Relaxed structures: Sb(0001) on Mo2C(111) (ζ-Fe2N structure)

The metal film is strained to fit the substrate, and the learned potential PET-MAD placed it. DFT then relaxed the substrate's upper half and the film's two nearest planes, with the rest of the film rigid.

The strained film alone (60 Sb atoms), relaxed in r2SCAN+rVV10:
60
Lattice="3.8483 6.9775 0 -17.2109 6.9775 0 0 0 31.401" pbc="T T F"
Sb 1.905 3.908 14.656
Sb -15.808 8.068 15.091
Sb -9.837 5.895 15.184
Sb -12.642 5.164 15.606
Sb -11.884 9.047 15.658
Sb -4.86 4.924 15.863
Sb 1.013 7.26 15.87
Sb -7.46 8.706 15.951
Sb -3.482 8.913 15.998
Sb -12.946 11.705 16.063
Sb -1.849 4.496 16.548
Sb -0.701 1.816 17
Sb -13.767 7.441 17.044
Sb -8.36 4.376 17.272
Sb 1.642 4.842 17.345
Sb -9.819 7.805 17.302
Sb -5.382 7.296 17.417
Sb -1.19 7.947 17.652
Sb -7.383 10.853 17.802
Sb -3.994 3.658 18.223
Sb -5.973 2.665 20.536
Sb -1.761 2.665 20.536
Sb -12.472 6.154 20.536
Sb -8.26 6.154 20.536
Sb -4.049 6.154 20.536
Sb 0.163 6.154 20.536
Sb -14.76 9.643 20.536
Sb -10.548 9.642 20.536
Sb -6.336 9.643 20.536
Sb -12.836 13.131 20.536
Sb 0.406 1.502 22.046
Sb -10.306 4.991 22.046
Sb -6.094 4.991 22.046
Sb -1.882 4.991 22.046
Sb 2.33 4.991 22.046
Sb -12.593 8.48 22.046
Sb -8.382 8.48 22.046
Sb -4.17 8.48 22.046
Sb 0.042 8.48 22.046
Sb -10.669 11.968 22.046
Sb -8.139 3.828 24.317
Sb -3.927 3.828 24.317
Sb 0.284 3.828 24.317
Sb -14.639 7.317 24.317
Sb -10.427 7.317 24.317
Sb -6.215 7.317 24.317
Sb -2.003 7.317 24.317
Sb 2.209 7.317 24.317
Sb -12.715 10.805 24.317
Sb -8.503 10.805 24.317
Sb -5.973 2.665 25.828
Sb -1.761 2.665 25.828
Sb -12.472 6.154 25.828
Sb -8.26 6.154 25.828
Sb -4.049 6.154 25.828
Sb 0.163 6.154 25.828
Sb -14.76 9.643 25.828
Sb -10.548 9.642 25.828
Sb -6.336 9.643 25.828
Sb -12.836 13.131 25.828

The substrate's slab alone (36 C and 72 Mo atoms), relaxed in r2SCAN+rVV10:
108
Lattice="3.8483 6.9775 0 -17.2109 6.9775 0 0 0 31.401" pbc="T T F"
Mo -14.463 7.814 5.5
Mo -7.443 7.814 5.5
Mo -0.423 7.814 5.5
C -2.832 2.102 6.063
C -11.465 5.328 6.086
C -4.445 5.329 6.086
C 2.575 5.329 6.086
Mo -11.657 7.441 6.064
Mo -4.638 7.441 6.064
Mo 2.382 7.441 6.064
C -13.023 9.079 6.063
C -6.003 9.079 6.063
Mo -9.433 5.487 6.278
Mo -2.413 5.487 6.278
Mo -12.604 12.465 6.278
Mo -6.471 5.262 6.608
Mo 0.549 5.262 6.608
Mo -9.642 12.239 6.608
C -6.412 3.217 6.891
C 0.608 3.217 6.891
Mo -4.332 3.382 6.911
C -9.584 10.195 6.891
Mo -14.523 10.36 6.911
Mo -7.503 10.36 6.911
C -14.968 6.743 7.039
C -7.948 6.743 7.039
C -0.928 6.743 7.039
Mo -1.437 3.144 7.264
Mo -11.628 10.121 7.264
Mo -4.608 10.121 7.264
Mo -16.483 8.181 7.472
Mo -9.464 8.181 7.472
Mo -2.444 8.181 7.472
Mo -13.484 7.887 8.03
Mo -6.464 7.887 8.03
Mo 0.555 7.887 8.03
Mo -11.351 6.031 8.271
Mo -4.332 6.031 8.271
Mo 2.688 6.031 8.271
Mo -8.453 5.739 8.809
Mo -1.433 5.739 8.809
Mo -11.625 12.717 8.809
Mo -6.242 3.809 9.06
Mo 0.778 3.809 9.06
Mo -9.413 10.787 9.06
C -8.32 3.682 9.286
C -1.3 3.682 9.286
C -16.926 7.17 9.286
C -9.906 7.17 9.286
C -2.886 7.171 9.286
C -11.492 10.659 9.286
Mo -3.379 3.549 9.51
Mo -13.57 10.526 9.51
Mo -6.55 10.526 9.51
Mo -1.11 1.667 9.887
Mo -11.302 8.644 9.887
Mo -4.282 8.644 9.887
C -3.207 1.529 10.081
C -11.852 4.954 10.083
C -4.832 4.954 10.083
C 2.187 4.954 10.083
C -13.398 8.507 10.081
C -6.379 8.507 10.081
Mo -15.491 8.343 10.325
Mo -8.471 8.343 10.325
Mo -1.451 8.343 10.325
Mo -13.264 6.444 10.543
Mo -6.244 6.444 10.543
Mo 0.776 6.444 10.543
Mo -10.393 6.126 11.07
Mo -3.373 6.126 11.07
Mo -13.564 13.104 11.07
Mo -8.255 4.291 11.323
Mo -1.235 4.291 11.323
Mo -11.426 11.269 11.323
Mo -5.254 3.98 11.905
Mo 1.765 3.98 11.905
Mo -8.426 10.957 11.905
Mo -3.082 2.05 12.104
Mo -13.273 9.027 12.104
Mo -6.254 9.027 12.104
C -6.768 5.433 12.305
C 0.251 5.433 12.305
C -9.94 12.41 12.305
Mo -0.19 1.81 12.45
Mo -10.382 8.788 12.45
Mo -3.362 8.788 12.45
C -15.317 8.949 12.483
C -8.297 8.949 12.483
C -1.278 8.949 12.483
Mo -15.263 6.906 12.75
Mo -8.243 6.906 12.75
Mo -1.223 6.906 12.75
Mo -12.301 6.68 13.078
Mo -5.282 6.68 13.078
Mo 1.738 6.68 13.078
C -1.681 3.106 13.292
Mo -10.078 4.731 13.287
Mo -3.058 4.731 13.287
C -10.271 6.837 13.262
C -3.251 6.837 13.262
C 3.768 6.837 13.262
C -11.872 10.083 13.292
C -4.853 10.083 13.292
Mo -13.25 11.709 13.287
Mo -7.257 4.366 13.854
Mo -0.237 4.366 13.854
Mo -10.429 11.344 13.854

The strained film alone (60 Sb atoms), relaxed in r2SCAN+rVV10:
60
Lattice="3.8483 6.9775 0 -17.2109 6.9775 0 0 0 31.401" pbc="T T F"
Sb -3.606 2.706 14.97
Sb 0.606 2.706 14.97
Sb -14.317 6.195 14.97
Sb -10.105 6.195 14.97
Sb -5.894 6.195 14.97
Sb -1.682 6.194 14.97
Sb 2.53 6.195 14.97
Sb -12.393 9.683 14.97
Sb -8.181 9.683 14.97
Sb -3.97 9.683 14.97
Sb -1.468 1.57 16.559
Sb -12.18 5.058 16.559
Sb -7.968 5.059 16.559
Sb -3.756 5.059 16.559
Sb 0.456 5.058 16.559
Sb -14.468 8.547 16.559
Sb -10.256 8.547 16.559
Sb -6.044 8.547 16.559
Sb -1.832 8.547 16.559
Sb -12.543 12.036 16.559
Sb -5.968 4.029 19.285
Sb -1.757 4.029 19.285
Sb -16.68 7.517 19.285
Sb -12.468 7.517 19.285
Sb -8.256 7.517 19.285
Sb -4.044 7.517 19.285
Sb 0.168 7.517 19.285
Sb -14.756 11.006 19.285
Sb -10.544 11.006 19.285
Sb -6.332 11.006 19.285
Sb -3.802 2.866 20.795
Sb 0.41 2.866 20.795
Sb -14.513 6.354 20.795
Sb -10.301 6.354 20.795
Sb -6.09 6.354 20.795
Sb -1.878 6.354 20.795
Sb 2.334 6.354 20.795
Sb -12.589 9.843 20.795
Sb -8.377 9.843 20.795
Sb -4.166 9.843 20.795
Sb -1.635 1.703 23.066
Sb -12.347 5.191 23.066
Sb -8.135 5.192 23.066
Sb -3.923 5.191 23.066
Sb 0.289 5.191 23.066
Sb -14.634 8.68 23.066
Sb -10.423 8.68 23.066
Sb -6.211 8.68 23.066
Sb -1.999 8.68 23.066
Sb -12.71 12.169 23.066
Sb -5.968 4.029 24.577
Sb -1.757 4.029 24.577
Sb -16.68 7.517 24.577
Sb -12.468 7.517 24.577
Sb -8.256 7.517 24.577
Sb -4.044 7.517 24.577
Sb 0.168 7.517 24.577
Sb -14.756 11.006 24.577
Sb -10.544 11.006 24.577
Sb -6.332 11.006 24.577
